Relaxed structures from a DFT study of gaseous SeCl3; name: selenium trichloride

They can include metastable forms and fragments. An ion may have rearranged or come apart. Learned potentials proposed many of the starting structures.

The neutral form of SeCl3 (3 Cl and 1 Se atoms, doublet), relaxed in ωB97X-D3(BJ):
4
pbc="F F F"
Se 0.401 -0.37 -0.071
Cl -0.848 -1.642 1.33
Cl -1.278 0.554 -0.979
Cl 1.724 1.459 -0.28

The cation of SeCl3 (3 Cl and 1 Se atoms, charge +1, singlet), relaxed in ωB97X-D3(BJ):
4
pbc="F F F"
Se 0.245 -0.451 -0.487
Cl -0.382 -1.272 1.327
Cl -1.422 0.691 -1.012
Cl 1.559 1.032 0.172

The anion of SeCl3 (3 Cl and 1 Se atoms, charge -1, singlet), relaxed in ωB97X-D3(BJ):
4
pbc="F F F"
Se 0.369 -0.157 0.298
Cl -1.016 -1.9 1.243
Cl -1.235 0.527 -0.992
Cl 1.882 1.53 -0.549
